Relaxed structures from a DFT study of a Ge dangling bond (backed by two O and one Ge) near the interface of GeO2 on Ge(001) (model 2)

They can include metastable forms and reference structures, such as a clean host or a free molecule. Learned potentials proposed many of the starting structures, and made any amorphous part.

A periodic cell (Ge124H3O64, charge +1), relaxed in HSE06:
191
Lattice="11.3532 0 0 0 11.3532 0 -0.3471 0.6245 28.2975" pbc="T T T"
O 11.144 2.547 0.101
Ge 7.678 1.721 0.214
Ge 4.586 4.37 0.151
O 6.268 8.201 0.158
O 0.697 8.434 0.196
O 4.035 9.835 0.369
O 9.886 10.211 0.906
O 9.58 4.548 1.038
Ge 2.919 5.779 1.394
Ge 5.261 9 1.355
Ge 11.098 9.061 1.548
Ge 5.894 2.876 1.575
Ge 8.433 5.756 1.647
Ge 8.744 11.388 1.649
Ge 2.284 0.792 1.76
Ge 0.418 2.479 1.762
Ge 1.402 4.469 2.83
Ge 4.149 7.327 2.847
Ge 6.943 10.193 2.827
Ge 9.836 7.358 2.855
Ge 4.224 1.683 2.967
Ge 1.32 10.266 3.013
Ge 9.962 1.545 3.138
Ge 7.008 4.431 3.092
Ge 11.286 5.896 4.236
Ge 2.747 8.734 4.305
Ge 8.351 8.725 4.274
Ge 5.602 0.215 4.353
Ge 8.491 3.031 4.427
Ge 2.834 3.157 4.363
Ge 5.571 5.951 4.362
Ge -0.051 0.167 4.584
Ge 1.319 7.305 5.724
Ge 7.016 1.625 5.793
Ge 1.428 1.683 5.803
Ge 4.183 4.541 5.824
Ge 9.925 4.487 5.761
Ge 7.029 7.322 5.782
Ge 4.19 10.127 5.755
Ge 9.772 10.089 5.804
Ge 2.805 0.221 7.188
Ge 8.415 0.201 7.216
Ge -0.024 3.076 7.205
Ge 5.609 3.076 7.19
Ge 2.733 5.927 7.205
Ge 8.469 5.886 7.163
Ge 5.603 8.732 7.199
Ge 11.232 8.682 7.175
Ge 1.318 10.153 8.545
Ge 4.204 1.643 8.619
Ge 9.867 1.64 8.591
Ge 7.04 4.485 8.596
Ge 4.179 7.316 8.617
Ge 9.863 7.265 8.636
Ge 7.012 10.15 8.64
Ge 1.358 4.485 8.655
Ge 5.623 0.25 10.042
Ge 8.46 3.076 10.007
Ge 5.602 5.874 10.028
Ge 8.42 8.684 10.021
Ge 2.735 8.753 9.969
Ge -0.079 11.558 10.004
Ge 2.78 3.046 10.051
Ge -0.069 5.874 10.079
Ge 1.328 1.624 11.444
Ge 1.378 7.33 11.433
Ge 9.86 10.094 11.404
Ge 4.157 10.164 11.369
Ge 7.041 1.696 11.45
Ge 4.211 4.452 11.487
Ge 9.849 4.456 11.49
Ge 6.993 7.295 11.474
Ge 5.496 8.724 12.808
Ge 8.421 11.526 12.758
Ge 2.782 11.553 12.814
Ge -0.077 3.029 12.898
Ge 2.805 5.927 12.853
Ge 8.422 5.883 12.909
Ge -0.067 8.7 12.854
Ge 5.644 3.077 12.959
Ge 6.89 10.214 14.138
Ge 9.838 1.489 14.214
Ge 1.355 4.543 14.239
Ge 1.435 10.067 14.222
Ge 4.17 1.585 14.277
Ge 9.914 7.268 14.315
Ge 7.05 4.514 14.447
Ge 4.18 7.326 14.365
Ge 8.232 8.678 15.421
Ge 8.456 2.898 15.632
Ge 2.858 3.179 15.552
Ge 0.141 11.595 15.558
Ge 5.464 11.425 15.748
Ge -0.095 5.809 15.792
Ge 5.938 6.335 15.821
Ge 2.675 8.64 15.802
O 7.139 7.577 16.256
H 3.779 4.038 16.432
O 8.844 9.768 16.791
Ge 1.373 1.864 16.888
Ge 6.96 1.551 16.993
Ge 10.172 3.94 16.973
Ge 1.069 7.377 17.282
Ge 4.006 10.022 17.294
Ge 10.634 10.147 17.324
O 5.316 6.138 17.468
O 0.114 2.902 17.611
O -0.122 8.597 17.828
Ge 8.194 11.087 18.063
O 6.102 2.557 18.181
Ge 2.679 0.481 18.449
O 9.204 4.269 18.388
O 4.537 8.798 18.49
O 9.866 11.086 18.62
O 1.652 6.615 18.764
Ge 5.265 7.243 18.835
O 7.039 10.22 19
O 3.658 1.62 19.377
O 1.427 11.011 19.396
Ge 5.25 2.242 19.672
O 6.732 7.603 19.732
O 4.355 6.269 19.962
Ge 9.694 4.357 20.051
O 10.654 5.813 20.175
Ge 1.044 5.886 20.247
O 1.649 4.239 20.438
Ge 7.198 9.15 20.382
O 6.2 1.084 20.564
O 10.543 2.959 20.658
O 5.142 3.603 20.715
O 8.153 4.37 20.815
O 8.821 9.073 20.931
Ge 0.949 11.24 21.076
Ge 4.909 5.226 21.244
O 1.51 1.495 21.449
Ge 0.766 3.055 21.408
O 10.617 11.066 21.387
O 1.4 6.819 21.672
O 6.331 9.856 21.723
O 1.623 9.889 21.926
O 3.984 11.141 21.911
Ge 5.694 11.468 21.911
O 6.276 5.792 22.165
O 3.834 8.177 22.172
Ge 9.66 9.897 22.239
Ge 7.722 4.867 22.419
O 3.627 5.271 22.417
Ge 3.21 9.751 22.588
Ge 2.837 6.797 22.654
O 0.57 3.615 23.033
O 9.073 5.772 23.031
O 10.309 8.512 23.063
O 8.729 10.902 23.328
O 5.96 0.914 23.413
O 7.437 3.46 23.377
Ge 9.297 7.307 23.828
O 7.68 7.966 23.994
O 0.728 11.131 24.222
Ge 6.656 2.239 24.304
O 2.613 7.006 24.368
O 3.08 9.788 24.353
H 1.509 10.57 24.365
Ge 0.994 3.299 24.688
O 2.659 2.771 24.786
Ge 8.502 11.208 25.038
O 7.919 1.493 25.243
O 10.24 7.063 25.248
O 5.449 2.989 25.314
Ge 3.366 8.3 25.282
O 0.753 4.841 25.424
O 5.104 8.196 25.358
Ge 6.821 8.506 25.418
O -0.024 2.144 25.503
O 7.226 10.187 25.662
Ge 0.192 11.778 25.738
Ge 3.869 2.808 26.034
O 9.943 11.111 26.024
Ge 10.816 5.72 26.172
O 9.426 4.725 26.55
O 7.512 7.53 26.684
O 2.494 8.325 26.78
O 3.889 1.338 26.988
O 1.349 11.359 26.983
O 3.492 4.154 27.082
H 6.658 1.819 27.261
O 0.2 6.455 27.56
O 5.344 6.141 27.693
Ge 1.358 7.698 27.999
Ge 2.73 11.813 27.991
Ge 9.212 3.907 28.086
Ge 6.632 7.242 28.164

A periodic cell (Ge124H3O64, net moment 1 μB), relaxed in HSE06:
191
Lattice="11.3532 0 0 0 11.3532 0 -0.3471 0.6245 28.2975" pbc="T T T"
O 11.12 2.515 0.105
Ge 4.583 4.326 0.11
Ge 7.653 1.678 0.198
O 6.212 8.175 0.157
O 0.657 8.359 0.196
O 3.99 9.81 0.362
O 9.856 10.16 0.904
O 9.547 4.515 1.039
Ge 2.912 5.705 1.416
Ge 5.209 8.972 1.359
Ge 11.071 9.014 1.548
Ge 5.868 2.833 1.558
Ge 8.712 11.342 1.637
Ge 8.405 5.728 1.65
Ge 2.254 0.762 1.776
Ge 0.387 2.443 1.77
Ge 1.38 4.42 2.849
Ge 6.91 10.156 2.825
Ge 4.12 7.286 2.851
Ge 9.813 7.32 2.863
Ge 4.202 1.651 2.969
Ge 1.291 10.225 3.01
Ge 9.924 1.504 3.131
Ge 6.974 4.394 3.081
Ge 11.265 5.862 4.244
Ge 2.717 8.697 4.308
Ge 8.324 8.691 4.274
Ge 5.581 0.184 4.355
Ge 8.459 2.998 4.42
Ge 2.811 3.114 4.377
Ge 5.547 5.915 4.362
Ge 11.268 0.129 4.576
Ge 1.293 7.274 5.733
Ge 1.397 1.639 5.8
Ge 6.993 1.596 5.798
Ge 4.158 4.51 5.826
Ge 9.897 4.452 5.758
Ge 7.005 7.285 5.778
Ge 4.165 10.094 5.753
Ge 9.745 10.055 5.804
Ge 2.776 0.186 7.187
Ge 8.395 0.168 7.216
Ge -0.05 3.039 7.199
Ge 5.584 3.049 7.193
Ge 2.711 5.897 7.21
Ge 8.444 5.854 7.163
Ge 5.582 8.698 7.192
Ge 11.208 8.656 7.181
Ge 4.17 1.617 8.613
Ge 9.853 1.602 8.591
Ge 1.328 4.452 8.648
Ge 7.017 4.456 8.599
Ge 9.834 7.242 8.633
Ge 4.163 7.287 8.616
Ge 1.3 10.123 8.556
Ge 6.985 10.12 8.635
Ge 8.434 3.031 9.995
Ge 5.583 5.853 10.034
Ge 2.726 8.724 9.972
Ge 8.399 8.667 10.022
Ge -0.083 11.538 10.02
Ge 5.585 11.571 10.025
Ge 2.752 3.023 10.053
Ge -0.101 5.844 10.064
Ge 6.998 1.659 11.428
Ge 1.356 7.293 11.409
Ge 4.14 10.141 11.381
Ge 9.841 10.082 11.405
Ge 1.326 1.605 11.476
Ge 4.18 4.433 11.487
Ge 9.82 4.416 11.465
Ge 6.975 7.279 11.477
Ge 8.38 11.511 12.745
Ge -0.071 8.67 12.822
Ge 5.498 8.724 12.824
Ge -0.104 3.024 12.897
Ge 5.608 3.039 12.942
Ge 8.397 5.832 12.88
Ge 2.768 5.905 12.857
Ge 2.795 11.538 12.853
Ge 9.776 1.51 14.183
Ge 9.913 7.207 14.238
Ge 1.394 10.059 14.209
Ge 6.928 10.168 14.176
Ge 4.22 1.546 14.337
Ge 1.338 4.516 14.263
Ge 4.128 7.338 14.344
Ge 6.994 4.481 14.415
Ge 8.278 8.575 15.391
Ge -0.04 11.495 15.493
Ge 8.398 2.906 15.632
Ge 2.792 3.083 15.567
Ge -0.099 5.844 15.794
Ge 5.861 6.297 15.768
Ge 2.672 8.683 15.811
Ge 5.617 11.445 15.822
O 7.144 7.443 16.123
H 3.635 3.945 16.518
Ge 1.191 1.766 16.787
O 8.837 9.406 16.83
Ge 10.108 3.995 16.947
Ge 7.042 1.603 17.179
Ge 4.033 10.126 17.248
Ge 10.396 10.086 17.238
Ge 1.052 7.449 17.297
O 5.26 6.228 17.441
O 0.048 2.923 17.517
O -0.001 8.747 17.882
O 5.912 2.717 18.023
Ge 2.593 0.545 18.361
O 9.223 4.303 18.443
O 4.605 8.947 18.471
O 10.064 11.295 18.463
O 1.639 6.601 18.746
Ge 5.322 7.379 18.77
Ge 8.48 0.552 18.993
O 3.36 1.985 19.092
O 7.478 10.436 19.052
Ge 5.002 2.391 19.478
O 1.642 10.967 19.511
O 6.826 7.769 19.583
O 4.435 6.433 19.955
Ge 9.829 4.253 20.068
O 5.653 0.928 20.173
O 10.753 5.723 20.294
Ge 1.141 5.898 20.273
Ge 7.324 9.272 20.314
O 10.802 2.851 20.451
O 1.825 4.288 20.545
O 5.156 3.664 20.632
O 8.419 4.028 21.045
Ge 5.033 5.314 21.146
O 8.841 8.997 21.099
Ge 1.075 11.242 21.131
Ge 0.909 3.04 21.39
O 10.724 11.011 21.356
O 1.651 1.486 21.551
O 1.571 6.893 21.639
O 6.337 9.991 21.588
Ge 5.7 11.596 21.767
O 6.522 5.855 21.859
O 1.777 9.962 22.058
O 3.971 8.304 22.33
Ge 9.751 9.908 22.285
Ge 7.865 4.916 22.426
O 3.865 5.395 22.433
O 4.158 11.316 22.512
O 6.477 1.431 22.747
Ge 2.984 6.872 22.657
Ge 3.315 9.844 22.824
O 9.207 5.893 22.933
O 0.487 3.567 22.993
O 10.409 8.583 23.196
O 8.814 10.952 23.326
O 7.403 3.9 23.75
Ge 9.349 7.357 23.852
O 7.708 7.961 24.013
Ge 6.709 2.375 24.181
O 0.622 11.068 24.272
O 2.655 6.969 24.372
H 1.356 10.453 24.428
O 3.01 9.755 24.561
Ge 0.917 3.277 24.651
O 2.574 2.738 24.754
Ge 8.468 11.239 25.011
O 7.856 1.515 25.168
O 5.337 2.784 25.16
O 10.201 7.063 25.322
O 0.689 4.825 25.378
Ge 3.368 8.223 25.366
O 5.115 8.152 25.38
Ge 6.823 8.507 25.418
O -0.091 2.128 25.488
O 7.155 10.219 25.57
Ge 0.114 11.768 25.774
Ge 3.81 2.748 25.974
O 9.847 11.153 26.084
Ge 10.776 5.685 26.187
O 9.391 4.684 26.556
O 7.524 7.583 26.718
O 2.522 8.169 26.873
O 3.809 1.306 26.97
O 3.526 4.131 27.006
O 1.258 11.351 27.031
H 6.642 1.813 27.221
O 0.186 6.354 27.594
O 5.356 6.102 27.68
Ge 2.674 11.79 28.001
Ge 9.184 3.87 28.093
Ge 1.323 7.607 28.055
Ge 6.614 7.234 28.167

A periodic cell (Ge124H3O64, charge -1), relaxed in HSE06:
191
Lattice="11.3532 0 0 0 11.3532 0 -0.3471 0.6245 28.2975" pbc="T T T"
O 11.114 2.511 0.102
Ge 4.58 4.321 0.102
Ge 7.648 1.675 0.192
O 6.211 8.177 0.159
O 0.646 8.345 0.187
O 3.988 9.811 0.353
O 9.848 10.153 0.897
O 9.54 4.514 1.032
Ge 2.906 5.697 1.415
Ge 5.202 8.972 1.357
Ge 11.065 9.008 1.541
Ge 5.862 2.83 1.553
Ge 8.4 5.726 1.649
Ge 8.705 11.337 1.631
Ge 2.251 0.761 1.772
Ge 0.382 2.44 1.768
Ge 1.374 4.416 2.85
Ge 4.113 7.284 2.846
Ge 6.902 10.155 2.822
Ge 9.807 7.318 2.861
Ge 4.196 1.651 2.968
Ge 1.284 10.223 3.002
Ge 9.917 1.501 3.125
Ge 6.967 4.392 3.077
Ge 11.259 5.861 4.242
Ge 2.71 8.695 4.303
Ge 8.317 8.69 4.272
Ge 5.575 0.184 4.354
Ge 8.452 2.996 4.416
Ge 2.803 3.112 4.378
Ge 5.54 5.914 4.359
Ge 11.261 0.126 4.571
Ge 1.286 7.275 5.73
Ge 4.157 10.094 5.749
Ge 1.387 1.637 5.799
Ge 6.985 1.597 5.796
Ge 4.149 4.511 5.825
Ge 9.888 4.451 5.755
Ge 6.997 7.285 5.775
Ge 9.737 10.055 5.802
Ge 2.768 0.185 7.185
Ge 8.386 0.171 7.214
Ge -0.06 3.04 7.197
Ge 5.576 3.05 7.191
Ge 2.702 5.899 7.209
Ge 8.435 5.854 7.161
Ge 5.574 8.699 7.19
Ge 11.201 8.658 7.179
Ge 4.16 1.618 8.611
Ge 9.842 1.605 8.591
Ge 1.317 4.454 8.645
Ge 7.007 4.457 8.599
Ge 9.824 7.244 8.63
Ge 4.155 7.29 8.615
Ge 1.292 10.124 8.556
Ge 6.973 10.125 8.632
Ge 5.574 0.221 10.027
Ge 8.422 3.033 9.997
Ge 5.574 5.855 10.034
Ge 2.72 8.727 9.974
Ge 8.389 8.672 10.017
Ge -0.091 11.543 10.018
Ge 2.742 3.026 10.05
Ge -0.112 5.846 10.062
Ge 6.984 1.662 11.432
Ge 1.348 7.294 11.408
Ge 4.128 10.146 11.389
Ge 9.832 10.087 11.4
Ge 1.317 1.61 11.476
Ge 4.17 4.434 11.486
Ge 9.808 4.421 11.465
Ge 6.965 7.286 11.472
Ge 8.374 11.515 12.744
Ge -0.077 8.678 12.816
Ge 5.498 8.733 12.827
Ge -0.117 3.027 12.896
Ge 5.593 3.045 12.946
Ge 8.382 5.841 12.875
Ge 2.757 5.905 12.858
Ge 2.787 11.55 12.86
Ge 9.752 1.531 14.183
Ge 9.906 7.216 14.228
Ge 1.373 10.074 14.211
Ge 6.915 10.187 14.183
Ge 1.323 4.519 14.266
Ge 4.113 7.349 14.339
Ge 4.222 1.54 14.35
Ge 6.997 4.481 14.411
Ge 8.274 8.589 15.385
Ge -0.095 11.483 15.491
Ge 8.309 2.846 15.644
Ge 2.767 3.066 15.564
Ge -0.127 5.841 15.792
Ge 5.85 6.293 15.75
Ge 2.664 8.702 15.807
Ge 5.686 11.522 15.845
O 7.138 7.439 16.082
H 3.604 3.93 16.518
Ge 1.151 1.749 16.775
Ge 10.056 3.971 16.904
O 8.826 9.36 16.854
Ge 4.067 10.151 17.203
Ge 1.037 7.458 17.279
Ge 10.354 10.102 17.276
Ge 7.149 1.526 17.37
O 5.266 6.235 17.432
O 0.031 2.94 17.483
O 0.003 8.761 17.87
O 5.894 2.695 18.02
Ge 2.592 0.544 18.333
O 9.23 4.326 18.431
O 4.603 8.955 18.438
O 10.122 11.3 18.502
O 1.639 6.606 18.729
Ge 5.329 7.397 18.754
O 3.315 2.018 19.051
O 7.572 10.462 19.078
Ge 8.636 0.603 19.346
Ge 4.967 2.39 19.453
O 1.703 10.949 19.523
O 6.824 7.782 19.579
O 4.443 6.444 19.945
Ge 9.858 4.239 20.043
O 5.53 0.894 20.166
O 10.777 5.71 20.305
Ge 1.161 5.905 20.26
Ge 7.341 9.292 20.296
O 10.858 2.852 20.412
O 5.127 3.652 20.631
O 1.867 4.305 20.553
O 8.471 4.003 21.054
Ge 5.043 5.309 21.12
O 8.827 8.959 21.145
Ge 1.111 11.235 21.125
Ge 0.946 3.044 21.37
O 10.764 10.976 21.364
O 1.671 1.484 21.56
O 1.601 6.909 21.622
O 6.342 9.993 21.585
O 6.547 5.836 21.817
Ge 5.71 11.598 21.757
O 1.823 9.979 22.078
Ge 9.762 9.894 22.283
Ge 7.886 4.906 22.405
O 3.9 5.412 22.433
O 4.002 8.314 22.364
Ge 3.007 6.881 22.648
O 4.224 11.32 22.625
O 6.508 1.463 22.694
O 9.217 5.889 22.934
Ge 3.35 9.856 22.86
O 0.5 3.565 22.975
O 10.419 8.585 23.221
O 8.837 10.952 23.328
O 7.41 3.91 23.746
Ge 9.35 7.355 23.847
O 7.705 7.947 24.016
Ge 6.717 2.377 24.148
O 0.623 11.057 24.28
O 2.662 6.958 24.365
H 1.355 10.438 24.437
Ge 0.92 3.275 24.631
O 3.005 9.745 24.592
O 2.576 2.735 24.745
Ge 8.47 11.239 25.003
O 5.341 2.771 25.137
O 7.846 1.51 25.152
O 10.188 7.056 25.329
O 0.684 4.819 25.368
O 5.118 8.143 25.4
Ge 3.369 8.205 25.369
Ge 6.826 8.502 25.417
O -0.087 2.128 25.475
O 7.162 10.213 25.569
Ge 0.112 11.769 25.771
Ge 3.818 2.745 25.956
O 9.842 11.168 26.091
Ge 10.771 5.675 26.178
O 9.386 4.671 26.55
O 7.527 7.585 26.724
O 2.525 8.139 26.88
O 3.81 1.31 26.965
O 3.539 4.132 26.988
O 1.25 11.359 27.038
H 6.644 1.823 27.206
O 0.182 6.334 27.591
O 5.354 6.103 27.683
Ge 2.674 11.796 27.996
Ge 9.178 3.865 28.09
Ge 1.314 7.59 28.054
Ge 6.612 7.236 28.168
